Relaxed structures: amorphous Bi68W32 oxide

A learned potential made each cell by melting and quenching, and DFT then relaxed it at 0 K.

A cell of the glass, with its volume free (Bi24O69W11), relaxed in r2SCAN+rVV10:
104
Lattice="11.7347 0 0 0 11.7347 0 0 0 11.7347" pbc="T T T"
Bi 0.681 8.35 0.212
O 3.096 0.097 0.47
Bi 9.911 2.226 0.488
O 2.489 4.048 0.475
O 9.171 4.426 0.521
W 3.141 5.663 0.489
Bi 9.096 9.692 0.536
Bi 4.375 10.141 0.518
O 4.574 7.481 0.663
O 6.992 6.076 0.8
O 10.171 11.681 0.838
O 10.368 6.908 0.872
W 6.769 1.181 1.12
O 6.204 3.129 1.063
O 2.471 9.247 1.115
O 1.961 6.462 1.566
O 7.45 11.22 1.606
O 0.429 1.372 1.808
O 4.529 5.367 1.822
W 5.881 7.005 1.845
O 11.391 9.666 1.834
O 6.814 8.529 2.082
O 8.409 1.865 2.175
W 11.432 11.487 2.3
Bi 3.071 0.8 2.434
O 5.498 1.201 2.515
Bi 0.89 3.62 2.841
O 4.032 10.592 2.933
Bi 5.301 3.764 3.074
O 1.37 11.101 3.121
Bi 9.616 5.8 3.338
Bi 2.511 9.129 3.283
O 10.226 3.039 3.534
O 3.052 3.595 3.466
O 6.313 5.989 3.475
O 4.601 7.781 3.491
Bi 6.418 10.485 3.479
O 10.377 0.079 3.688
O 9.817 7.855 4.006
W 8.746 2.064 4.086
O 11.649 5.356 4.05
O 7.601 0.548 4.22
O 7.563 3.405 4.31
O 0.939 2.567 4.705
O 3.833 1.011 4.915
O 8.009 9.69 4.941
W 5.036 6.72 5.03
O 4.902 4.916 5.34
O 9.271 5.295 5.339
O 2.562 10.32 5.323
W 9.67 8.953 5.472
Bi 2.825 3.093 5.641
O 11.506 9.243 5.651
O 5.323 10.653 5.737
O 9.222 1.797 5.841
Bi 11.124 4.189 5.941
O 3.579 7.265 5.944
Bi 1.194 6.955 5.955
O 6.383 7.199 6.039
W 3.721 11.409 6.126
Bi 0.058 11.644 6.094
O 1.696 4.872 6.262
Bi 7.394 4.586 6.372
O 9.734 10.756 6.414
Bi 7.653 11.48 6.418
O 6.468 2.571 6.673
O 9.26 7.948 6.83
O 2.281 0.869 6.983
O 11.326 5.987 7.229
O 11.272 1.746 7.463
O 4.865 0.75 7.754
O 9.021 3.7 7.769
O 3.172 10.395 7.812
O 6.971 9.922 7.944
O 1.529 7.529 8.019
W 5.365 2.497 8.149
O 0.333 10.997 8.141
O 3.759 3.305 8.228
W 9.683 2.079 8.251
O 8.499 0.749 8.393
O 6.156 4.458 8.406
Bi 11.42 8.941 8.811
Bi 4.471 5.63 8.869
Bi 7.64 8.126 8.894
Bi 2.092 0.064 9.027
Bi 0.878 5.566 9.039
Bi 3.406 8.634 9.01
O 5.687 7.403 9.145
Bi 6.417 11.272 9.63
O 6.071 2.242 9.746
O 10.194 2.275 9.922
O 1.554 9.434 9.985
O 11.371 6.95 10.06
O 4.46 10.26 10.063
O 8.72 6.097 10.164
O 2.571 6.479 10.612
O 7.617 9.651 10.619
O 11.38 4.55 10.792
O 10.677 9.472 10.816
O 4.784 5.035 10.874
Bi 6.835 4.286 11.084
W 10.071 5.716 11.272
O 7.983 1.676 11.454
O 5.668 0.424 11.664

A cell of the glass, with its volume free (Bi24O69W11), relaxed in r2SCAN+rVV10:
104
Lattice="12.2371 0 0 0 12.2371 0 0 0 12.2371" pbc="T T T"
O 1.587 11.5 0.042
Bi 6.177 4.247 0.121
O 1.166 5.082 0.422
O 3.94 4.038 0.549
O 3.906 9.66 0.597
O 7.453 8.454 0.673
O 0.692 8.814 0.729
Bi 9.968 12.106 0.702
O 6.135 1.183 0.981
O 3.231 6.828 1.203
W 2.711 5.123 1.302
Bi 5.337 7.971 1.417
O 8.497 10.815 1.447
O 6.048 5.788 1.538
Bi 11.236 6.371 1.572
O 7.449 3.598 1.702
O 10.026 8.447 1.89
Bi 2.466 10.438 1.868
Bi 10.095 3.363 2.076
W 8.388 9.079 2.094
O 12.047 1.621 2.172
O 9.297 5.517 2.17
O 8.974 1.117 2.291
O 6.281 10.011 2.541
Bi 7.019 1.702 2.765
O 11.718 4.551 2.806
O 4.126 11.684 2.762
O 2.425 4.677 2.985
Bi 7.42 5.464 3.18
O 7.574 7.684 3.177
O 10.979 11.434 3.19
O 12.137 7.028 3.371
O 3.758 9.26 3.504
W 12.038 0.607 3.624
W 5.31 10.821 3.858
O 8.641 9.789 3.953
O 1.446 0.025 4.141
O 9.013 3.357 4.079
O 6.609 12.002 4.296
O 5.243 6.725 4.385
O 2.467 7.047 4.379
Bi 0.698 5.358 4.543
Bi 11.691 8.753 4.644
W 3.962 7.881 4.743
O 11.198 1.475 4.895
Bi 9.309 11.566 5.008
O 5.651 9.379 5.081
O 9.949 7.852 5.391
Bi 7.712 8.337 5.43
O 4.259 11.551 5.537
W 9.395 3.78 5.828
O 11.076 10.785 5.925
O 10.986 4.607 5.978
O 0.235 7.234 5.993
O 1.475 3.039 6.195
O 8.248 5.065 6.18
Bi 2.423 0.165 6.251
O 8.346 10.205 6.447
O 3.713 8.269 6.506
Bi 5.865 0.964 6.699
O 2.531 5.644 6.82
O 9.091 2.398 6.897
O 1.642 10.582 6.963
O 4.1 3.235 7.252
W 2.469 3.93 7.342
Bi 10.565 6.904 7.385
O 6.524 8.853 7.667
Bi 4.626 9.853 7.741
Bi 1.572 7.532 7.811
O 6.934 11.781 7.932
O 4.181 0.601 8.012
O 11.766 8.653 8.042
Bi 11.911 10.763 7.955
O 6.48 2.309 8.282
O 0.166 5.958 8.252
W 8.124 10.105 8.364
O 8.959 8.524 8.491
O 9.424 11.237 8.828
O 1.918 3.715 9.058
O 4.475 8.201 9.174
Bi 8.073 1.183 9.326
O 9.847 5.107 9.258
O 1.204 0.183 9.402
Bi 4.637 2.108 9.506
Bi 6.516 7.77 9.784
O 2.14 6.538 9.981
O 7.065 9.883 9.959
O 3.407 10.484 9.967
Bi 0.56 5.205 10.205
O 0.856 9.766 10.245
O 6.184 0.845 10.39
W 2.294 11.758 10.62
O 8.298 3.071 10.693
W 9.152 4.636 10.8
O 3.439 0.835 10.971
O 11.497 7.367 10.981
Bi 3.221 8.28 10.993
O 7.826 5.722 11.346
O 8.456 0.178 11.485
O 5.19 7.475 11.545
W 11.988 9.021 11.468
O 10.615 10.122 11.734
O 10.462 4.466 12.016
Bi 6.489 11.721 12.027
